Relaxed structures from a DFT study of V on Si's site at the C core of the basal 30° Shockley partial in SiC (P63mc)

They can include metastable forms and reference structures, such as a clean host or a free molecule. Learned potentials proposed many of the starting structures, and made any amorphous part.

The defect in the dipole's cell (C448Si447V, net moment 1 μB), relaxed in r2SCAN:
896
Lattice="19.1785 -20.1684 -0.681 18.2296 20.1684 0.7312 0 0 12.3107" pbc="T T T"
Si 17.148 0.31 0.034
Si 20.819 -2.199 0.135
C 15.398 -0.332 0.09
Si 11.862 0.262 0.052
C 17.268 -17.957 0.189
Si 20.831 -17.332 0.191
C 20.884 -15.442 0.247
C 20.897 -5.353 0.244
Si 19.106 -4.729 0.231
C 19.053 -2.834 0.161
C 24.432 -2.8 0.187
Si 15.493 -2.22 0.195
Si 26.209 -2.137 0.198
C 15.551 -15.435 0.285
Si 19.111 -14.809 0.258
C 19.139 -12.913 0.29
C 24.498 -12.926 0.314
Si 15.584 -12.288 0.325
Si 20.923 -12.289 0.291
C 15.592 -10.404 0.325
C 20.931 -10.398 0.303
Si 17.369 -9.772 0.302
Si 22.713 -9.762 0.324
C 17.362 -7.879 0.285
C 22.706 -7.86 0.319
Si 15.582 -7.261 0.299
Si 20.918 -7.244 0.285
C 15.563 -5.376 0.272
Si 13.782 -4.757 0.311
Si 24.473 -4.696 0.28
C 13.743 -2.865 0.275
Si 10.247 -2.321 0.33
C 13.805 -12.904 0.364
C 10.257 -10.391 0.427
C 26.286 -10.4 0.385
Si 12.037 -9.775 0.375
C 12.033 -7.893 0.356
Si 10.253 -7.286 0.416
Si 26.284 -7.211 0.394
C 10.249 -5.414 0.419
C 26.281 -5.299 0.36
Si 28.07 -9.768 0.454
C 28.066 -7.855 0.479
Si 8.478 -4.787 0.49
Si 29.895 -4.699 0.544
C 8.483 -2.909 0.525
C 31.673 -5.351 0.597
C 29.939 -2.802 0.604
Si 4.996 -2.224 0.643
Si 8.639 0.227 0.551
C 3.218 -2.845 0.661
Si 31.753 -2.192 0.689
C 5.07 -0.329 0.738
C 31.879 -0.297 0.836
Si 3.322 0.312 0.77
Si 35.419 0.321 0.835
Si 30.142 0.344 0.91
C 8.776 2.064 0.89
C 3.42 2.203 0.866
Si 7.03 2.779 0.916
C 30.202 2.242 1.025
Si 33.738 2.845 0.96
C 7.084 4.682 0.995
Si 5.299 5.338 0.962
Si 7.107 7.865 1.041
Si 28.48 2.971 1.142
Si 10.695 5.293 1.13
Si 32.016 5.374 1.069
C 10.689 7.212 1.128
C 28.491 4.827 1.163
Si 26.71 5.421 1.241
C 26.708 7.298 1.232
Si 12.473 7.852 1.212
Si 28.488 7.904 1.172
C 12.464 9.753 1.22
Si 24.927 10.399 1.227
C 24.928 12.28 1.221
Si 12.472 12.923 1.25
C 24.999 2.252 1.317
C 12.497 4.683 1.27
C 23.183 4.753 1.324
Si 16.079 5.349 1.334
Si 21.406 5.373 1.345
C 16.053 7.245 1.289
C 21.385 7.265 1.312
Si 17.829 7.876 1.308
Si 23.154 7.897 1.285
C 17.818 9.765 1.294
C 23.15 9.776 1.266
Si 14.249 10.389 1.265
Si 19.597 10.399 1.293
C 14.253 12.29 1.283
C 19.603 12.292 1.298
Si 17.827 12.915 1.308
Si 23.158 12.907 1.268
C 17.852 14.805 1.338
C 23.173 14.79 1.297
Si 16.08 15.438 1.338
Si 21.409 15.43 1.333
Si 25.074 0.352 1.439
C 14.355 2.188 1.425
C 19.71 2.215 1.431
Si 12.539 2.786 1.369
Si 17.922 2.836 1.431
Si 23.225 2.865 1.374
C 17.868 4.726 1.363
C 16.131 17.334 1.398
Si 17.921 17.964 1.414
C 23.344 -0.297 1.528
Si 19.809 0.32 1.538
C 18.001 19.859 1.491
C 18.062 -0.322 1.578
Si 14.456 0.296 1.603
C 19.928 -17.959 1.717
Si 18.164 -17.329 1.737
C 16.395 -2.847 1.734
C 21.731 -2.823 1.697
Si 18.152 -2.211 1.688
Si 23.502 -2.182 1.691
C 12.667 -0.357 1.696
C 18.213 -15.439 1.792
Si 16.445 -14.805 1.823
Si 21.789 -14.814 1.796
C 21.816 -12.915 1.828
Si 18.25 -12.29 1.834
C 18.259 -10.402 1.84
Si 20.038 -9.767 1.839
C 14.695 -7.881 1.847
C 20.03 -7.872 1.826
Si 18.248 -7.253 1.817
C 18.226 -5.365 1.782
C 23.582 -5.334 1.821
Si 16.442 -4.74 1.793
Si 21.782 -4.718 1.777
C 27.207 -2.721 1.817
Si 12.83 -2.238 1.806
C 16.47 -12.913 1.854
Si 12.923 -12.275 1.914
Si 23.603 -12.292 1.851
C 12.927 -10.398 1.906
C 23.608 -10.395 1.87
Si 14.702 -9.772 1.867
Si 25.392 -9.758 1.915
C 25.387 -7.847 1.922
Si 12.913 -7.267 1.883
Si 23.597 -7.23 1.862
C 12.894 -5.38 1.866
Si 11.114 -4.759 1.941
Si 27.191 -4.654 1.905
C 11.067 -2.832 1.945
Si 9.364 -9.775 1.974
C 9.362 -7.899 1.961
Si 7.589 -7.277 2.02
Si 28.965 -7.224 2.036
C 7.597 -5.401 2.041
C 28.975 -5.318 2.052
Si 5.837 -4.751 2.1
Si 7.662 -2.263 2.108
Si 29.051 -2.159 2.144
Si 32.581 -4.722 2.16
C 5.874 -2.858 2.157
C 32.631 -2.825 2.227
Si 2.346 -2.209 2.211
C 7.821 -0.373 2.177
Si 34.431 -2.201 2.265
C 2.417 -0.314 2.287
Si 0.665 0.319 2.312
Si 6.021 0.286 2.267
Si 27.636 0.55 2.348
C 34.52 -0.306 2.363
Si 32.761 0.329 2.401
C 6.118 2.174 2.435
Si 4.337 2.82 2.423
C 29.274 -0.293 2.455
C 32.844 2.219 2.495
C 4.39 4.714 2.486
V 9.81 2.71 2.551
Si 31.092 2.861 2.566
C 31.125 4.75 2.614
Si 7.985 5.321 2.562
C 7.998 7.233 2.587
C 27.62 2.369 2.706
C 9.777 4.708 2.66
Si 29.37 5.418 2.694
C 29.376 7.296 2.703
Si 9.791 7.848 2.66
C 9.786 9.755 2.683
Si 11.569 10.393 2.749
Si 25.853 2.918 2.826
C 25.828 4.791 2.799
Si 13.398 5.329 2.81
Si 24.055 5.397 2.846
C 13.376 7.231 2.767
C 24.044 7.282 2.822
Si 15.156 7.866 2.816
Si 20.494 7.884 2.848
Si 25.818 7.903 2.777
C 15.145 9.759 2.81
C 20.486 9.77 2.83
C 25.815 9.777 2.758
Si 16.926 10.394 2.831
Si 22.262 10.402 2.809
C 11.569 12.3 2.774
C 16.932 12.291 2.842
C 22.267 12.29 2.809
Si 15.153 12.915 2.831
Si 20.495 12.914 2.838
C 11.702 2.106 2.934
C 22.359 2.23 2.932
C 15.194 4.712 2.874
C 20.529 4.736 2.896
Si 18.747 5.361 2.894
C 18.722 7.255 2.853
C 15.178 14.808 2.862
C 20.516 14.801 2.867
Si 18.748 15.436 2.886
C 18.794 17.33 2.942
C 26.055 -0.247 2.992
Si 22.448 0.335 3.049
C 17.045 2.205 2.98
Si 15.248 2.822 2.958
Si 20.58 2.847 2.955
C 15.408 -0.335 3.136
C 20.701 -0.312 3.096
Si 17.154 0.309 3.092
C 19.051 -2.834 3.241
Si 20.816 -2.199 3.215
C 17.268 -17.957 3.267
Si 20.832 -17.333 3.268
C 20.885 -15.442 3.325
Si 19.111 -14.809 3.336
C 15.564 -5.377 3.347
C 20.896 -5.353 3.323
Si 19.105 -4.729 3.31
C 13.744 -2.869 3.333
C 24.449 -2.787 3.263
Si 15.493 -2.224 3.26
Si 26.237 -2.118 3.282
Si 11.821 0.244 3.313
C 15.552 -15.434 3.362
C 13.806 -12.904 3.441
C 19.139 -12.913 3.368
C 24.495 -12.921 3.393
Si 15.584 -12.288 3.401
Si 20.923 -12.289 3.369
C 15.592 -10.404 3.4
C 20.931 -10.398 3.381
Si 17.369 -9.772 3.379
Si 22.713 -9.763 3.402
C 12.033 -7.893 3.433
C 17.362 -7.88 3.361
C 22.705 -7.862 3.397
Si 15.583 -7.262 3.376
Si 20.918 -7.244 3.363
C 26.283 -5.299 3.436
Si 13.784 -4.76 3.384
Si 24.479 -4.689 3.357
C 10.256 -10.389 3.505
C 26.286 -10.4 3.465
Si 12.037 -9.775 3.451
Si 28.07 -9.767 3.532
Si 10.253 -7.287 3.484
Si 26.285 -7.211 3.471
C 10.248 -5.416 3.489
C 28.067 -7.855 3.556
Si 8.477 -4.79 3.58
Si 29.893 -4.7 3.627
C 8.476 -2.916 3.638
Si 10.232 -2.315 3.593
C 31.672 -5.351 3.675
C 3.219 -2.844 3.732
C 29.935 -2.803 3.694
Si 4.998 -2.221 3.712
Si 31.748 -2.187 3.774
C 5.08 -0.326 3.783
Si 3.326 0.312 3.828
Si 8.602 0.265 3.81
C 31.859 -0.293 3.932
Si 35.421 0.321 3.913
C 3.423 2.202 3.943
Si 30.102 0.352 4.005
Si 7.023 2.814 4.011
Si 33.738 2.846 4.037
Si 5.292 5.347 4.043
C 8.808 2.164 4.106
C 30.205 2.24 4.109
C 7.074 4.703 4.077
Si 32.017 5.375 4.146
Si 7.107 7.865 4.121
C 10.226 -0.501 4.157
Si 28.475 2.928 4.229
C 28.486 4.803 4.245
Si 10.709 5.309 4.215
C 10.696 7.224 4.212
C 12.511 4.689 4.342
Si 26.712 5.415 4.319
C 26.71 7.295 4.31
Si 12.477 7.858 4.291
Si 28.487 7.907 4.25
C 12.467 9.757 4.298
C 23.15 9.777 4.343
Si 14.25 10.391 4.342
Si 24.927 10.4 4.304
C 24.929 12.282 4.297
Si 12.472 12.923 4.327
Si 23.158 12.909 4.343
C 24.999 2.261 4.391
Si 12.573 2.792 4.447
Si 23.226 2.866 4.449
C 17.867 4.724 4.441
C 23.183 4.754 4.401
Si 16.079 5.348 4.413
Si 21.406 5.373 4.422
C 16.053 7.245 4.367
C 21.385 7.265 4.389
Si 17.829 7.876 4.386
Si 23.154 7.897 4.362
C 17.818 9.765 4.372
Si 19.597 10.399 4.371
C 14.254 12.292 4.361
C 19.603 12.292 4.377
Si 17.828 12.915 4.386
C 17.852 14.804 4.416
C 23.174 14.792 4.37
Si 16.081 15.438 4.416
Si 21.409 15.431 4.409
Si 25.114 0.37 4.499
C 14.385 2.19 4.513
C 19.708 2.215 4.51
Si 17.921 2.835 4.511
C 16.132 17.333 4.476
Si 17.921 17.964 4.492
C 23.364 -0.289 4.589
Si 19.8 0.319 4.618
C 18.001 19.859 4.57
C 18.044 -0.321 4.66
Si 14.548 0.295 4.672
C 19.931 -17.96 4.794
Si 18.165 -17.33 4.814
C 16.385 -2.843 4.813
C 21.735 -2.82 4.772
Si 18.145 -2.209 4.767
Si 23.507 -2.174 4.763
C 12.861 -0.378 4.765
C 18.214 -15.44 4.87
Si 16.445 -14.805 4.901
Si 21.785 -14.81 4.875
C 16.469 -12.912 4.932
C 21.815 -12.913 4.906
Si 18.25 -12.29 4.912
Si 23.603 -12.292 4.93
C 18.259 -10.402 4.918
C 23.609 -10.395 4.949
Si 14.707 -9.777 4.944
Si 20.037 -9.768 4.917
C 14.706 -7.894 4.925
C 20.029 -7.872 4.903
Si 18.246 -7.253 4.895
Si 23.597 -7.229 4.939
C 12.928 -5.419 4.944
C 18.223 -5.364 4.86
C 23.583 -5.334 4.895
Si 16.437 -4.738 4.872
Si 21.784 -4.716 4.853
C 27.198 -2.731 4.898
Si 12.88 -2.267 4.885
Si 12.924 -12.274 4.99
C 12.928 -10.397 4.984
Si 25.393 -9.758 4.994
C 9.365 -7.891 5.039
C 25.388 -7.846 5
Si 12.93 -7.287 4.961
Si 11.155 -4.837 5.015
Si 27.188 -4.658 4.983
C 11.169 -3.007 5.017
Si 9.366 -9.771 5.052
Si 7.588 -7.278 5.098
Si 28.965 -7.225 5.114
C 7.59 -5.405 5.121
C 28.973 -5.321 5.131
Si 5.829 -4.755 5.179
Si 32.583 -4.724 5.237
C 5.845 -2.867 5.235
Si 7.604 -2.247 5.187
Si 29.022 -2.148 5.223
C 32.636 -2.828 5.303
Si 2.353 -2.209 5.288
Si 34.433 -2.201 5.341
C 7.62 -0.346 5.275
C 2.436 -0.313 5.363
C 34.526 -0.306 5.438
Si 0.673 0.317 5.389
Si 5.928 0.307 5.356
C 29.162 -0.262 5.516
Si 32.773 0.331 5.47
C 6.096 2.192 5.517
Si 4.328 2.834 5.505
C 32.847 2.221 5.572
Si 31.096 2.863 5.64
C 4.383 4.722 5.565
Si 8.004 5.314 5.638
Si 9.822 2.754 5.688
C 9.802 4.663 5.714
C 31.126 4.752 5.691
C 8.009 7.226 5.664
Si 9.794 7.854 5.737
C 27.591 2.372 5.779
Si 29.371 5.421 5.763
C 13.377 7.231 5.847
C 29.377 7.297 5.778
C 9.787 9.759 5.762
C 25.816 9.779 5.835
Si 11.57 10.394 5.827
C 10.248 -0.512 5.895
Si 25.838 2.929 5.901
C 25.822 4.798 5.878
Si 13.4 5.328 5.89
Si 24.052 5.401 5.924
C 18.723 7.255 5.931
C 24.042 7.284 5.899
Si 15.156 7.866 5.894
Si 20.495 7.885 5.926
Si 25.818 7.904 5.854
C 15.145 9.759 5.887
C 20.487 9.771 5.908
Si 16.926 10.394 5.908
Si 22.263 10.403 5.887
C 11.569 12.301 5.852
C 16.932 12.291 5.92
C 22.268 12.292 5.887
Si 15.153 12.915 5.909
Si 20.496 12.915 5.915
C 15.179 14.807 5.939
C 20.518 14.803 5.945
C 25.948 -0.285 6.048
C 11.653 2.154 5.965
C 22.362 2.23 6.01
Si 15.252 2.824 6.044
Si 20.582 2.847 6.033
C 15.196 4.714 5.958
C 20.53 4.736 5.974
Si 18.748 5.361 5.972
Si 18.75 15.436 5.963
C 18.797 17.331 6.02
Si 22.459 0.335 6.116
Si 27.59 0.554 6.142
C 17.047 2.206 6.066
C 20.71 -0.311 6.169
Si 11.875 0.263 6.207
Si 17.152 0.311 6.193
C 17.267 -17.957 6.344
Si 20.831 -17.332 6.347
C 19.053 -2.834 6.316
C 24.432 -2.8 6.342
Si 20.819 -2.199 6.291
C 15.403 -0.332 6.25
C 15.551 -15.435 6.44
C 20.884 -15.442 6.403
Si 19.111 -14.809 6.414
C 19.139 -12.913 6.446
Si 20.923 -12.289 6.447
C 17.362 -7.88 6.441
Si 20.918 -7.244 6.44
C 15.564 -5.377 6.428
C 20.897 -5.353 6.399
Si 19.106 -4.729 6.386
Si 24.473 -4.696 6.435
C 13.746 -2.867 6.434
Si 15.495 -2.221 6.352
Si 26.209 -2.137 6.353
C 13.805 -12.904 6.519
C 24.501 -12.926 6.469
Si 15.584 -12.288 6.48
C 15.592 -10.404 6.48
C 20.931 -10.398 6.459
C 26.287 -10.402 6.542
Si 12.036 -9.775 6.531
Si 17.369 -9.772 6.458
Si 22.713 -9.762 6.48
C 12.033 -7.893 6.511
C 22.706 -7.86 6.474
Si 15.583 -7.262 6.455
Si 26.284 -7.211 6.549
C 26.28 -5.299 6.516
Si 13.784 -4.758 6.468
Si 10.251 -2.317 6.488
C 10.257 -10.391 6.582
Si 28.07 -9.766 6.61
C 28.066 -7.854 6.635
Si 10.253 -7.285 6.571
C 10.249 -5.413 6.574
Si 8.479 -4.784 6.645
Si 29.895 -4.699 6.7
C 8.487 -2.903 6.681
Si 8.67 0.254 6.733
C 31.673 -5.35 6.753
C 3.219 -2.844 6.816
C 29.939 -2.801 6.759
Si 4.997 -2.221 6.798
Si 31.753 -2.192 6.845
C 5.074 -0.326 6.892
Si 3.323 0.312 6.925
C 31.879 -0.297 6.991
Si 35.419 0.321 6.99
C 3.421 2.203 7.023
Si 30.142 0.344 7.065
C 8.854 2.12 7.135
Si 7.052 2.789 7.084
Si 33.738 2.845 7.115
Si 5.301 5.339 7.118
C 30.202 2.242 7.18
C 7.09 4.687 7.15
Si 32.016 5.374 7.224
Si 7.111 7.862 7.197
Si 28.48 2.972 7.298
C 28.49 4.827 7.319
Si 10.702 5.303 7.287
C 10.692 7.216 7.286
Si 28.488 7.904 7.328
C 12.501 4.686 7.423
Si 26.71 5.421 7.397
C 16.055 7.247 7.445
C 26.708 7.298 7.387
Si 12.475 7.855 7.368
Si 23.154 7.897 7.441
C 12.465 9.755 7.375
C 17.819 9.766 7.45
C 23.15 9.776 7.421
Si 14.249 10.391 7.42
Si 19.597 10.399 7.448
Si 24.927 10.399 7.382
C 14.253 12.291 7.438
C 24.928 12.28 7.376
Si 12.472 12.923 7.405
Si 23.158 12.909 7.422
C 25 2.252 7.472
Si 12.533 2.787 7.519
Si 23.225 2.865 7.529
C 17.869 4.726 7.52
C 23.183 4.753 7.479
Si 16.081 5.351 7.491
Si 21.406 5.373 7.501
C 21.385 7.265 7.467
Si 17.83 7.877 7.463
C 19.603 12.292 7.454
Si 17.827 12.915 7.463
C 17.852 14.805 7.493
C 23.174 14.792 7.451
Si 16.08 15.438 7.493
Si 21.409 15.431 7.488
Si 25.074 0.352 7.594
C 14.349 2.19 7.587
C 19.712 2.216 7.588
Si 17.925 2.837 7.59
C 16.131 17.334 7.554
Si 17.92 17.964 7.569
C 18 19.859 7.646
C 18.063 -0.322 7.736
C 23.344 -0.297 7.684
Si 19.81 0.32 7.694
Si 18.152 -2.211 7.845
Si 23.502 -2.181 7.846
Si 14.457 0.298 7.761
C 19.926 -17.959 7.871
Si 18.163 -17.329 7.891
C 18.213 -15.439 7.947
C 18.226 -5.365 7.937
Si 16.442 -4.74 7.949
Si 21.782 -4.718 7.932
C 16.396 -2.847 7.891
C 21.731 -2.823 7.852
C 12.667 -0.353 7.854
Si 16.444 -14.805 7.978
Si 21.79 -14.815 7.951
C 16.47 -12.913 8.01
C 21.817 -12.916 7.983
Si 18.25 -12.29 7.989
Si 23.605 -12.293 8.006
C 18.259 -10.402 7.995
C 23.609 -10.396 8.025
Si 14.702 -9.772 8.022
Si 20.038 -9.767 7.994
C 14.695 -7.881 8.002
C 20.03 -7.872 7.981
Si 12.913 -7.267 8.038
Si 18.248 -7.253 7.973
Si 23.597 -7.23 8.018
C 12.895 -5.381 8.023
C 23.582 -5.334 7.976
C 27.207 -2.721 7.973
Si 12.83 -2.236 7.964
Si 12.923 -12.275 8.069
C 12.927 -10.398 8.061
Si 9.364 -9.775 8.129
Si 25.393 -9.759 8.071
C 9.362 -7.899 8.115
C 25.387 -7.847 8.077
Si 11.114 -4.759 8.096
Si 27.191 -4.654 8.06
C 11.068 -2.833 8.102
Si 7.589 -7.277 8.174
Si 28.965 -7.223 8.191
C 7.597 -5.401 8.195
C 28.975 -5.318 8.208
Si 5.838 -4.75 8.255
Si 32.581 -4.722 8.315
C 5.875 -2.856 8.311
Si 7.665 -2.259 8.262
Si 29.052 -2.159 8.3
C 7.825 -0.367 8.333
C 32.631 -2.825 8.383
Si 2.345 -2.209 8.365
Si 34.43 -2.201 8.42
C 2.416 -0.314 8.44
Si 6.023 0.287 8.421
C 34.52 -0.306 8.518
Si 0.664 0.319 8.466
Si 27.636 0.55 8.503
C 29.274 -0.293 8.61
Si 32.761 0.329 8.556
C 6.122 2.174 8.588
C 32.844 2.219 8.65
Si 4.34 2.82 8.578
C 4.392 4.713 8.64
Si 31.092 2.861 8.721
Si 8.001 5.31 8.716
C 8.008 7.222 8.742
Si 9.783 2.728 8.765
C 9.793 4.647 8.785
C 31.124 4.75 8.769
Si 29.37 5.418 8.85
Si 9.792 7.851 8.813
C 9.787 9.756 8.839
C 27.62 2.369 8.861
C 13.377 7.232 8.922
C 29.376 7.296 8.859
Si 25.818 7.903 8.933
C 25.815 9.777 8.913
Si 11.569 10.393 8.905
C 11.569 12.301 8.93
Si 25.853 2.918 8.981
C 15.193 4.714 9.03
C 25.828 4.791 8.954
Si 13.398 5.33 8.963
Si 24.055 5.397 9.002
C 18.723 7.256 9.009
C 24.044 7.282 8.977
Si 15.156 7.867 8.971
Si 20.495 7.885 9.004
C 15.144 9.759 8.965
C 20.486 9.771 8.986
Si 16.926 10.394 8.986
Si 22.262 10.402 8.964
C 16.932 12.291 8.998
C 22.267 12.29 8.964
Si 15.153 12.915 8.987
Si 20.495 12.915 8.993
C 15.178 14.808 9.017
C 20.516 14.801 9.022
Si 18.748 15.435 9.041
C 26.055 -0.247 9.147
C 11.61 2.136 9.058
C 17.042 2.206 9.137
C 22.359 2.23 9.088
Si 15.243 2.824 9.114
Si 20.581 2.848 9.112
C 20.53 4.736 9.052
Si 18.748 5.361 9.05
C 18.793 17.329 9.097
Si 17.153 0.31 9.249
Si 22.448 0.335 9.204
C 15.406 -0.335 9.293
C 20.702 -0.312 9.252
C 17.267 -17.957 9.422
Si 20.83 -17.333 9.421
C 19.052 -2.834 9.397
C 24.449 -2.787 9.418
Si 15.493 -2.223 9.416
Si 20.816 -2.199 9.371
Si 26.237 -2.118 9.437
C 15.551 -15.434 9.517
C 20.885 -15.442 9.479
Si 19.111 -14.809 9.491
C 19.139 -12.913 9.523
C 24.498 -12.924 9.547
Si 20.924 -12.289 9.524
C 20.931 -10.398 9.536
Si 17.369 -9.772 9.535
C 17.362 -7.879 9.517
Si 15.583 -7.262 9.532
Si 20.918 -7.244 9.519
C 15.563 -5.377 9.502
C 20.896 -5.354 9.478
Si 13.783 -4.759 9.54
Si 19.105 -4.729 9.465
Si 24.479 -4.69 9.512
C 13.744 -2.867 9.489
Si 11.793 0.254 9.453
C 13.806 -12.904 9.597
Si 15.584 -12.288 9.556
C 15.592 -10.404 9.555
C 26.287 -10.403 9.619
Si 12.037 -9.775 9.607
Si 22.713 -9.763 9.557
C 12.033 -7.894 9.588
C 22.705 -7.862 9.552
Si 10.253 -7.288 9.639
Si 26.285 -7.211 9.626
C 10.248 -5.418 9.644
C 26.283 -5.299 9.591
C 10.256 -10.39 9.66
Si 28.07 -9.768 9.687
C 28.066 -7.855 9.712
Si 8.476 -4.793 9.734
Si 10.229 -2.319 9.747
C 31.672 -5.351 9.831
Si 29.893 -4.7 9.782
C 8.474 -2.921 9.79
C 29.935 -2.803 9.849
C 3.217 -2.845 9.887
Si 4.996 -2.223 9.866
Si 31.748 -2.187 9.929
C 5.075 -0.328 9.933
Si 3.323 0.312 9.98
Si 8.591 0.257 9.977
C 31.86 -0.293 10.087
Si 35.421 0.321 10.068
C 3.419 2.202 10.093
Si 30.102 0.352 10.16
C 8.807 2.134 10.213
Si 7.03 2.8 10.167
Si 33.738 2.846 10.192
C 7.08 4.694 10.229
Si 5.297 5.343 10.197
C 10.217 -0.509 10.307
C 30.205 2.24 10.264
Si 32.017 5.374 10.302
Si 7.11 7.86 10.275
Si 28.475 2.928 10.384
C 28.486 4.803 10.4
Si 10.699 5.296 10.359
C 10.69 7.211 10.361
Si 12.473 7.852 10.444
Si 28.487 7.907 10.406
C 25 2.261 10.546
C 12.503 4.688 10.494
Si 26.712 5.415 10.475
C 16.053 7.245 10.522
C 21.385 7.265 10.544
C 26.709 7.295 10.465
Si 17.829 7.876 10.541
Si 23.155 7.897 10.518
C 12.465 9.753 10.453
C 17.818 9.765 10.527
C 23.15 9.777 10.498
Si 14.249 10.39 10.498
Si 19.597 10.399 10.526
Si 24.927 10.4 10.459
C 14.253 12.291 10.516
C 19.603 12.292 10.532
C 24.929 12.281 10.452
Si 12.472 12.923 10.483
Si 17.827 12.915 10.541
Si 23.158 12.908 10.498
C 23.173 14.791 10.524
Si 12.536 2.796 10.591
Si 23.226 2.866 10.604
C 17.866 4.725 10.597
C 23.183 4.754 10.556
Si 16.078 5.349 10.568
Si 21.406 5.373 10.578
C 17.852 14.804 10.571
Si 16.081 15.438 10.571
Si 21.409 15.431 10.563
C 16.132 17.333 10.631
Si 17.921 17.963 10.647
C 23.365 -0.289 10.744
Si 25.114 0.37 10.654
C 14.358 2.191 10.658
C 19.708 2.215 10.665
Si 17.92 2.835 10.665
C 18.001 19.859 10.725
C 18.044 -0.321 10.814
Si 14.537 0.296 10.824
Si 19.8 0.319 10.773
C 19.93 -17.96 10.949
C 21.735 -2.82 10.927
Si 18.145 -2.21 10.922
Si 23.507 -2.174 10.919
C 12.846 -0.366 10.911
Si 18.165 -17.33 10.969
C 18.214 -15.44 11.025
Si 21.786 -14.811 11.029
C 18.223 -5.364 11.015
Si 16.437 -4.738 11.027
Si 21.785 -4.716 11.009
C 16.385 -2.844 10.968
Si 12.874 -2.262 11.037
Si 16.445 -14.805 11.056
C 16.469 -12.912 11.087
C 21.815 -12.913 11.061
Si 12.924 -12.274 11.146
Si 18.25 -12.29 11.067
Si 23.604 -12.293 11.084
C 12.928 -10.397 11.139
C 18.258 -10.401 11.073
C 23.609 -10.396 11.103
Si 14.707 -9.777 11.1
Si 20.037 -9.768 11.072
Si 25.392 -9.758 11.148
C 14.706 -7.894 11.08
C 20.029 -7.872 11.059
Si 12.93 -7.287 11.116
Si 18.246 -7.253 11.05
Si 23.597 -7.23 11.094
C 12.928 -5.42 11.099
C 23.583 -5.334 11.05
Si 27.189 -4.658 11.139
C 27.198 -2.731 11.054
Si 9.366 -9.771 11.207
C 9.365 -7.891 11.194
C 25.388 -7.846 11.154
Si 11.154 -4.839 11.17
C 11.167 -3.01 11.171
Si 7.588 -7.279 11.254
Si 28.965 -7.225 11.269
C 7.589 -5.407 11.275
C 28.973 -5.322 11.286
Si 5.826 -4.759 11.334
Si 7.596 -2.262 11.339
Si 32.583 -4.724 11.392
C 5.838 -2.875 11.39
Si 2.353 -2.209 11.443
Si 29.022 -2.148 11.379
C 7.6 -0.377 11.419
C 32.636 -2.828 11.458
Si 34.433 -2.201 11.497
C 2.435 -0.314 11.518
Si 0.672 0.317 11.544
Si 5.92 0.299 11.507
C 34.526 -0.306 11.593
Si 32.773 0.331 11.625
C 29.162 -0.263 11.671
C 6.081 2.186 11.66
C 32.848 2.22 11.727
Si 4.322 2.831 11.654
C 4.383 4.721 11.718
Si 9.782 2.732 11.821
Si 31.096 2.863 11.795
C 31.126 4.752 11.846
Si 7.998 5.309 11.793
C 8.006 7.222 11.82
C 27.592 2.372 11.934
C 9.792 4.648 11.863
Si 29.371 5.421 11.919
C 29.377 7.297 11.933
Si 9.791 7.848 11.889
C 9.786 9.755 11.916
C 10.237 -0.519 12.044
C 25.822 4.798 12.034
Si 13.394 5.325 12.044
C 13.374 7.228 12.001
Si 15.154 7.865 12.049
Si 25.818 7.904 12.009
C 15.144 9.758 12.043
C 25.816 9.779 11.99
Si 11.569 10.392 11.982
Si 22.263 10.403 12.042
C 11.569 12.3 12.007
C 22.268 12.291 12.042
C 11.631 2.153 12.126
Si 25.838 2.929 12.056
C 15.191 4.712 12.11
C 20.53 4.736 12.129
Si 18.748 5.361 12.127
Si 24.052 5.401 12.079
C 18.723 7.255 12.086
C 24.042 7.285 12.055
Si 20.495 7.884 12.081
C 20.487 9.771 12.063
Si 16.926 10.394 12.064
C 16.932 12.29 12.075
Si 15.153 12.914 12.064
Si 20.496 12.915 12.071
C 15.179 14.806 12.095
C 20.517 14.802 12.1
Si 18.749 15.436 12.119
C 25.948 -0.285 12.203
C 17.041 2.205 12.216
C 22.362 2.23 12.165
Si 15.242 2.822 12.19
Si 20.582 2.847 12.188
C 18.797 17.331 12.175
C 20.709 -0.312 12.324
Si 22.459 0.335 12.271
Si 27.59 0.554 12.297
